Relaxed structures: Fd-3m CoCr2O4(111) on P42/mmc PtS(110)

2 cells of CoCr2O4(111) on 2 of PtS(110), with [10-1] along [001]; the film is strained by +4.3% and −3.3% in the plane and −0.2% along its normal. The learned potential PET-MAD placed the film on the substrate, for up to three pairs of terminations. DFT then relaxed up to 6 Å on each side of the interface, with the rest of the substrate held and the rest of the film rigid, and the same atoms of each slab alone.

The interface (16 Co, 32 Cr, 64 O, 36 Pt and 36 S atoms), relaxed in r2SCAN+rVV10:
184
Lattice="0 6.1213 0 -9.8329 0 0 0 0 56" pbc="T T F"
Pt -6.532 5.683 7.149
Pt -1.615 5.683 7.149
S -5.12 1.291 7.217
S -0.203 1.291 7.217
S -9.649 4.382 7.226
S -4.732 4.382 7.226
Pt -6.084 2.947 8.479
Pt -1.168 2.947 8.479
Pt -8.697 6.05 8.585
Pt -3.781 6.05 8.585
S -7.415 1.514 9.756
S -2.499 1.514 9.756
S -7.323 4.539 9.774
S -2.407 4.539 9.774
Pt -8.586 3.052 11.003
Pt -3.67 3.052 11.003
Pt -6.127 6.115 10.961
Pt -1.21 6.115 10.961
S -4.916 1.53 12.206
S 0 1.53 12.206
S -4.916 4.591 12.206
S 0 4.591 12.206
Pt -8.604 0 13.435
Pt -3.687 0 13.435
Pt -6.146 3.061 13.435
Pt -1.229 3.061 13.435
S -7.375 1.53 14.664
S -2.458 1.53 14.664
S -7.375 4.591 14.664
S -2.458 4.591 14.664
Pt -6.146 0 15.893
Pt -1.229 0 15.893
Pt -8.604 3.061 15.893
Pt -3.687 3.061 15.893
S -4.916 1.53 17.122
S 0 1.53 17.122
S -4.916 4.591 17.122
S 0 4.591 17.122
Pt -8.604 0 18.351
Pt -3.687 0 18.351
Pt -6.146 3.061 18.351
Pt -1.229 3.061 18.351
S -7.375 1.53 19.58
S -2.458 1.53 19.58
S -7.375 4.591 19.58
S -2.458 4.591 19.58
Pt -6.146 0 20.809
Pt -1.229 0 20.809
Pt -8.604 3.061 20.809
Pt -3.687 3.061 20.809
S -4.916 1.53 22.039
S 0 1.53 22.039
S -4.916 4.591 22.039
S 0 4.591 22.039
Pt -6.227 3.079 23.222
Pt -8.639 0.008 23.282
Pt -3.653 0.01 23.295
Pt -1.171 3.059 23.28
S -2.388 1.527 24.542
S -7.467 1.589 24.471
S -7.377 4.623 24.502
S -2.313 4.646 24.481
Pt -5.996 0.201 25.498
Pt -3.549 3.185 25.706
Pt -1.177 6.114 25.847
Pt -8.704 3.086 25.86
S -5.183 1.952 26.711
S -4.497 4.914 26.845
S -0.069 1.545 27.18
S -0.121 4.522 27.209
Pt -6.455 3.842 27.288
O -7.088 5.744 27.887
Pt -1.4 2.958 28.369
Co -8.709 0.201 28.637
Cr -6.017 1.068 28.661
Co -4.332 4.239 29.16
O -2.421 1.361 29.833
O -5.106 2.528 29.783
O -2.466 4.206 29.766
O -5.061 5.976 29.813
O -7.405 1.148 29.972
O -0.014 5.678 29.959
O -7.454 4.23 30.074
Cr -1.679 5.843 30.795
Cr -4.153 1.236 30.907
Cr -6.671 2.716 30.985
Cr -1.764 2.784 30.983
Cr -9.074 4.365 31.042
Cr -6.608 5.748 31.029
O -5.791 1.176 32.001
O -0.998 1.224 31.997
O -0.978 4.303 31.961
O -3.251 5.982 32.03
O -3.273 2.562 32.127
O -5.876 4.223 32.081
O -8.229 2.889 32.173
O -8.184 5.596 32.214
Co -9.024 1.194 32.724
Co -4.052 4.3 32.722
Cr -2.46 1.165 33.318
Cr -7.373 4.216 33.37
Co -5.776 1.172 33.948
Co -0.866 4.238 33.933
O -3.947 1.145 34.608
O -1.67 2.536 34.581
O -6.609 2.86 34.571
O -8.863 4.205 34.608
O -6.587 5.597 34.581
O -1.693 5.921 34.571
O -8.963 1.151 34.681
O -4.047 4.212 34.681
Cr -0.801 1.163 35.73
Cr -8.174 2.69 35.729
Cr -3.26 2.69 35.727
Cr -5.717 4.223 35.73
Cr -8.177 5.75 35.727
Cr -3.258 5.75 35.729
O -7.488 1.176 36.85
O -2.471 1.17 36.776
O -7.388 4.23 36.776
O -2.572 4.237 36.85
O -9.739 2.521 36.887
O -4.848 2.845 36.877
O -4.823 5.582 36.887
O -9.764 5.906 36.877
Co -5.661 1.153 37.509
Co -0.745 4.213 37.509
Cr -8.995 1.16 38.121
Cr -4.078 4.22 38.121
Co -2.496 1.168 38.733
Co -7.412 4.228 38.733
O -0.669 1.145 39.393
O -8.225 2.536 39.366
O -3.332 2.86 39.356
O -5.586 4.205 39.393
O -3.309 5.597 39.366
O -8.248 5.921 39.356
O -5.686 1.151 39.467
O -0.769 4.212 39.467
Cr -7.356 1.163 40.515
Cr -9.815 2.69 40.513
Cr -4.897 2.69 40.514
Cr -2.44 4.223 40.515
Cr -9.813 5.75 40.514
Cr -4.899 5.75 40.513
O -9.027 1.17 41.561
O -4.21 1.176 41.635
O -9.127 4.237 41.635
O -4.11 4.23 41.561
O -6.462 2.521 41.672
O -1.571 2.845 41.662
O -1.545 5.582 41.672
O -6.487 5.906 41.662
Co -2.37 1.141 42.325
Co -7.297 4.219 42.312
Cr -5.688 1.156 42.88
Cr -0.755 4.194 42.947
Co -8.966 1.22 43.502
Co -3.971 4.31 43.525
O -4.85 2.599 43.989
O -9.66 5.596 44.1
O -4.804 5.996 44.102
O -7.142 1.18 44.227
O -9.782 2.87 44.19
O -2.289 1.083 44.333
O -7.229 4.268 44.284
O -2.19 4.285 44.277
Cr -3.942 1.388 45.17
Cr -6.365 2.742 45.203
Cr -8.852 4.216 45.325
Cr -6.271 5.807 45.338
Cr -1.292 5.827 45.292
Cr -1.453 2.768 45.598
O -5.537 4.237 46.216
O -5.504 1.263 46.259
O -0.631 4.34 46.347
O -0.675 1.16 46.358
O -3.098 2.463 46.475
O -7.908 2.887 46.519
O -7.794 5.57 46.666
Co -8.692 1.142 46.755
Co -4.489 2.958 47.604
Cr -6.881 4.159 47.581
O -5.829 3.447 48.814

The strained slab of Fd-3m CoCr2O4(111) alone (16 Co, 32 Cr and 64 O atoms), relaxed in r2SCAN+rVV10:
112
Lattice="0 6.1213 0 -9.8329 0 0 0 0 34.56" pbc="T T F"
O -7.102 0.32 6.628
Cr -5.976 1.042 7.736
Co -8.392 6.072 7.919
Co -4.213 4.216 8.787
O -5.034 2.519 8.864
O -4.991 5.976 8.927
O -9.813 5.54 8.992
O -7.294 1.173 9.117
O -2.411 1.237 9.104
O -2.413 4.216 9.098
O -7.363 4.34 9.153
Cr -1.614 5.803 9.985
Cr -4.07 1.211 10.076
Cr -1.717 2.74 10.094
Cr -6.575 2.757 10.102
Cr -8.988 4.377 10.204
Cr -6.523 5.803 10.195
O -0.853 4.239 11.128
O -5.741 1.238 11.157
O -0.891 1.203 11.153
O -5.792 4.246 11.211
O -3.183 5.984 11.244
O -3.182 2.548 11.288
O -8.115 2.911 11.297
O -8.098 5.621 11.362
Co -8.938 1.226 11.888
Co -3.96 4.285 11.878
Cr -2.359 1.171 12.48
Cr -7.278 4.23 12.525
Co -5.68 1.185 13.107
Co -0.775 4.242 13.087
O -1.574 2.547 13.739
O -6.513 2.871 13.73
O -6.491 5.607 13.739
O -1.597 5.931 13.73
O -8.867 1.161 13.84
O -3.851 1.155 13.767
O -8.767 4.216 13.767
O -3.951 4.222 13.84
Cr -0.705 1.173 14.888
Cr -8.078 2.7 14.887
Cr -3.164 2.7 14.886
Cr -5.621 4.234 14.888
Cr -8.081 5.761 14.886
Cr -3.162 5.761 14.887
O -2.376 1.18 15.934
O -7.292 4.241 15.934
O -7.392 1.187 16.008
O -9.643 2.532 16.045
O -4.752 2.856 16.036
O -2.476 4.247 16.008
O -4.727 5.592 16.045
O -9.668 5.916 16.036
Co -5.565 1.163 16.667
Co -0.649 4.224 16.667
Cr -8.899 1.17 17.28
Cr -3.982 4.231 17.28
Co -2.4 1.178 17.892
Co -7.316 4.239 17.892
O -8.129 2.547 18.524
O -3.236 2.871 18.515
O -3.213 5.607 18.524
O -8.152 5.931 18.515
O -5.59 1.161 18.625
O -0.573 1.155 18.552
O -5.49 4.216 18.552
O -0.673 4.222 18.625
Cr -7.26 1.173 19.674
Cr -9.719 2.7 19.671
Cr -4.801 2.7 19.672
Cr -2.344 4.234 19.674
Cr -9.717 5.761 19.672
Cr -4.803 5.761 19.671
O -8.931 1.18 20.72
O -4.014 4.241 20.72
O -4.114 1.187 20.793
O -6.366 2.532 20.83
O -1.474 2.856 20.821
O -9.031 4.247 20.793
O -1.449 5.592 20.83
O -6.391 5.916 20.821
Co -2.274 1.152 21.484
Co -7.201 4.229 21.471
Cr -5.592 1.166 22.038
Cr -0.659 4.205 22.106
Co -8.87 1.231 22.661
Co -3.875 4.321 22.683
O -4.754 2.61 23.148
O -9.686 2.88 23.348
O -9.564 5.607 23.259
O -4.708 6.006 23.261
O -7.046 1.19 23.385
O -7.133 4.279 23.442
O -2.094 4.295 23.436
O -2.193 1.093 23.491
Cr -3.846 1.398 24.328
Cr -6.269 2.752 24.361
Cr -8.756 4.227 24.484
Cr -6.175 5.817 24.496
Cr -1.196 5.837 24.45
Cr -1.357 2.779 24.756
O -5.408 1.273 25.418
O -5.441 4.248 25.374
O -0.579 1.171 25.517
O -0.535 4.35 25.506
O -3.002 2.474 25.634
O -7.812 2.897 25.678
O -7.698 5.581 25.824
Co -8.596 1.152 25.913
Cr -6.785 4.169 26.74
Co -4.393 2.969 26.763
O -5.733 3.457 27.973

The interface (16 Co, 32 Cr, 64 O, 36 Pt and 36 S atoms), relaxed in r2SCAN+rVV10:
184
Lattice="0 6.1213 0 -9.8329 0 0 0 0 56" pbc="T T F"
S -5.12 1.291 7.218
S -0.203 1.291 7.218
S -9.649 4.382 7.227
S -4.732 4.382 7.227
Pt -6.532 5.683 7.15
Pt -1.615 5.683 7.15
Pt -6.084 2.947 8.48
Pt -1.168 2.947 8.48
Pt -8.697 6.05 8.586
Pt -3.781 6.05 8.586
S -7.415 1.514 9.757
S -2.499 1.514 9.757
S -7.323 4.539 9.775
S -2.407 4.539 9.775
Pt -8.586 3.052 11.004
Pt -3.67 3.052 11.004
Pt -6.127 6.115 10.962
Pt -1.21 6.115 10.962
S -4.916 1.53 12.207
S 0 1.53 12.207
S -4.916 4.591 12.207
S 0 4.591 12.207
Pt -8.604 0 13.436
Pt -3.687 0 13.436
Pt -6.146 3.061 13.436
Pt -1.229 3.061 13.436
S -7.375 1.53 14.665
S -2.458 1.53 14.665
S -7.375 4.591 14.665
S -2.458 4.591 14.665
Pt -6.146 0 15.894
Pt -1.229 0 15.894
Pt -8.604 3.061 15.894
Pt -3.687 3.061 15.894
S -4.916 1.53 17.123
S 0 1.53 17.123
S -4.916 4.591 17.123
S 0 4.591 17.123
Pt -8.604 0 18.352
Pt -3.687 0 18.352
Pt -6.146 3.061 18.352
Pt -1.229 3.061 18.352
S -7.375 1.53 19.581
S -2.458 1.53 19.581
S -7.375 4.591 19.581
S -2.458 4.591 19.581
Pt -6.146 0 20.811
Pt -1.229 0 20.811
Pt -8.604 3.061 20.811
Pt -3.687 3.061 20.811
S -4.916 1.53 22.04
S 0 1.53 22.04
S -4.916 4.591 22.04
S 0 4.591 22.04
Pt -6.227 3.078 23.223
Pt -8.639 0.007 23.283
Pt -3.653 0.009 23.296
Pt -1.171 3.058 23.281
S -2.387 1.526 24.543
S -7.467 1.588 24.472
S -7.379 4.622 24.503
S -2.315 4.644 24.481
Pt -5.996 0.198 25.499
Pt -3.55 3.182 25.707
Pt -1.177 6.11 25.848
Pt -8.705 3.082 25.86
S -5.182 1.947 26.713
S -4.499 4.91 26.846
S -0.069 1.54 27.181
S -0.123 4.518 27.21
Pt -6.456 3.837 27.289
O -7.091 5.737 27.886
Pt -1.401 2.951 28.369
Co -8.712 0.192 28.637
Cr -6.02 1.059 28.661
Co -4.336 4.23 29.16
O -2.425 1.351 29.834
O -5.109 2.519 29.784
O -2.47 4.197 29.766
O -5.064 5.967 29.814
O -7.408 1.139 29.972
O -0.017 5.669 29.96
O -7.457 4.22 30.074
Cr -1.683 5.833 30.795
Cr -4.157 1.227 30.907
Cr -6.675 2.707 30.985
Cr -1.768 2.774 30.983
Cr -9.077 4.356 31.042
Cr -6.612 5.739 31.029
O -5.795 1.166 32.002
O -1.002 1.214 31.997
O -0.982 4.293 31.961
O -3.255 5.972 32.03
O -3.277 2.553 32.127
O -5.88 4.213 32.081
O -8.233 2.88 32.173
O -8.188 5.587 32.214
Co -9.028 1.184 32.724
Co -4.056 4.29 32.723
Cr -2.464 1.155 33.318
Cr -7.377 4.206 33.37
Co -5.78 1.162 33.949
Co -0.87 4.228 33.933
O -3.951 1.135 34.608
O -1.674 2.526 34.581
O -6.613 2.85 34.572
O -8.867 4.195 34.608
O -6.59 5.587 34.581
O -1.697 5.911 34.572
O -8.967 1.141 34.682
O -4.051 4.202 34.682
Cr -0.805 1.153 35.73
Cr -8.178 2.68 35.729
Cr -3.264 2.68 35.728
Cr -5.721 4.213 35.73
Cr -8.181 5.74 35.728
Cr -3.262 5.74 35.729
O -7.492 1.166 36.85
O -2.475 1.16 36.776
O -7.392 4.22 36.776
O -2.575 4.227 36.85
O -9.743 2.511 36.887
O -4.852 2.835 36.877
O -4.827 5.572 36.887
O -9.768 5.896 36.877
Co -5.665 1.143 37.509
Co -0.749 4.203 37.509
Cr -8.998 1.15 38.121
Cr -4.082 4.21 38.121
Co -2.5 1.158 38.733
Co -7.416 4.218 38.733
O -0.673 1.135 39.393
O -8.229 2.526 39.366
O -3.336 2.85 39.357
O -5.59 4.195 39.393
O -3.313 5.587 39.366
O -8.252 5.911 39.357
O -5.69 1.141 39.467
O -0.773 4.202 39.467
Cr -7.36 1.153 40.515
Cr -9.819 2.68 40.513
Cr -4.901 2.68 40.514
Cr -2.444 4.213 40.515
Cr -9.817 5.74 40.514
Cr -4.903 5.74 40.513
O -9.031 1.16 41.561
O -4.214 1.166 41.635
O -9.131 4.227 41.635
O -4.114 4.22 41.561
O -6.466 2.511 41.672
O -1.574 2.835 41.663
O -1.549 5.572 41.672
O -6.491 5.896 41.663
Co -2.374 1.131 42.326
Co -7.301 4.209 42.313
Cr -5.692 1.146 42.88
Cr -0.759 4.184 42.948
Co -8.97 1.21 43.503
Co -3.975 4.3 43.525
O -4.854 2.589 43.99
O -9.664 5.587 44.1
O -4.808 5.986 44.103
O -7.146 1.169 44.227
O -9.786 2.86 44.19
O -2.292 1.074 44.333
O -7.233 4.258 44.285
O -2.194 4.274 44.278
Cr -3.946 1.377 45.17
Cr -6.37 2.731 45.203
Cr -8.856 4.206 45.327
Cr -6.276 5.796 45.337
Cr -1.297 5.816 45.292
Cr -1.457 2.757 45.598
O -5.541 4.227 46.216
O -5.508 1.252 46.259
O -0.636 4.329 46.349
O -0.679 1.149 46.359
O -3.103 2.453 46.475
O -7.912 2.876 46.518
O -7.799 5.559 46.666
Co -8.696 1.132 46.755
Co -4.496 2.944 47.603
Cr -6.886 4.148 47.581
O -5.836 3.431 48.813

The strained slab of Fd-3m CoCr2O4(111) alone (16 Co, 32 Cr and 64 O atoms), relaxed in r2SCAN+rVV10:
112
Lattice="0 6.1213 0 -9.8329 0 0 0 0 34.56" pbc="T T F"
O -7.107 0.305 6.628
Cr -5.982 1.027 7.736
Co -8.396 6.055 7.921
Co -4.219 4.201 8.787
O -5.04 2.504 8.865
O -4.997 5.961 8.927
O -9.819 5.524 8.991
O -7.3 1.159 9.117
O -2.416 1.222 9.105
O -2.419 4.202 9.099
O -7.368 4.325 9.153
Cr -1.62 5.788 9.986
Cr -4.075 1.196 10.077
Cr -6.58 2.742 10.102
Cr -1.722 2.725 10.094
Cr -8.994 4.362 10.205
Cr -6.529 5.788 10.195
O -0.859 4.224 11.129
O -5.747 1.223 11.157
O -0.896 1.188 11.153
O -5.797 4.231 11.211
O -3.188 5.969 11.244
O -3.188 2.533 11.289
O -8.12 2.897 11.298
O -8.103 5.606 11.363
Co -8.943 1.211 11.889
Co -3.966 4.27 11.879
Cr -2.364 1.156 12.48
Cr -7.283 4.215 12.526
Co -5.685 1.17 13.108
Co -0.78 4.227 13.088
O -1.579 2.532 13.74
O -6.519 2.856 13.73
O -6.496 5.593 13.74
O -1.602 5.917 13.73
O -8.873 1.147 13.841
O -3.856 1.14 13.767
O -8.773 4.201 13.767
O -3.956 4.207 13.841
Cr -0.71 1.158 14.889
Cr -8.084 2.685 14.888
Cr -3.17 2.685 14.886
Cr -5.627 4.219 14.889
Cr -8.086 5.746 14.886
Cr -3.167 5.746 14.888
O -2.381 1.165 15.935
O -7.297 4.226 15.935
O -7.397 1.172 16.009
O -9.649 2.517 16.046
O -4.758 2.841 16.036
O -2.481 4.232 16.009
O -4.732 5.577 16.046
O -9.674 5.902 16.036
Co -5.571 1.148 16.668
Co -0.654 4.209 16.668
Cr -8.904 1.155 17.28
Cr -3.987 4.216 17.28
Co -2.405 1.163 17.892
Co -7.322 4.224 17.892
O -8.135 2.532 18.525
O -3.241 2.856 18.516
O -3.218 5.593 18.525
O -8.158 5.917 18.516
O -5.595 1.147 18.626
O -0.579 1.14 18.552
O -5.495 4.201 18.552
O -0.679 4.207 18.626
Cr -7.266 1.158 19.674
Cr -9.725 2.685 19.672
Cr -4.806 2.685 19.673
Cr -2.349 4.219 19.674
Cr -9.723 5.746 19.673
Cr -4.808 5.746 19.672
O -8.936 1.165 20.72
O -4.02 4.226 20.72
O -4.12 1.172 20.794
O -6.371 2.517 20.831
O -1.48 2.841 20.821
O -9.036 4.232 20.794
O -1.455 5.577 20.831
O -6.396 5.902 20.821
Co -2.28 1.137 21.485
Co -7.206 4.215 21.472
Cr -5.598 1.151 22.039
Cr -0.664 4.189 22.107
Co -8.875 1.215 22.661
Co -3.881 4.305 22.684
O -4.76 2.595 23.149
O -9.691 2.865 23.349
O -9.57 5.592 23.259
O -4.713 5.992 23.262
O -7.051 1.175 23.386
O -7.139 4.263 23.444
O -2.1 4.28 23.436
O -2.197 1.079 23.492
Cr -3.852 1.382 24.328
Cr -6.275 2.737 24.362
Cr -8.762 4.212 24.485
Cr -6.181 5.801 24.496
Cr -1.202 5.822 24.451
Cr -1.363 2.763 24.757
O -5.414 1.257 25.418
O -5.447 4.232 25.375
O -0.584 1.155 25.518
O -0.542 4.334 25.508
O -3.008 2.458 25.634
O -7.817 2.882 25.677
O -7.704 5.565 25.825
Co -8.602 1.138 25.914
Cr -6.791 4.154 26.74
Co -4.401 2.949 26.762
O -5.742 3.437 27.972
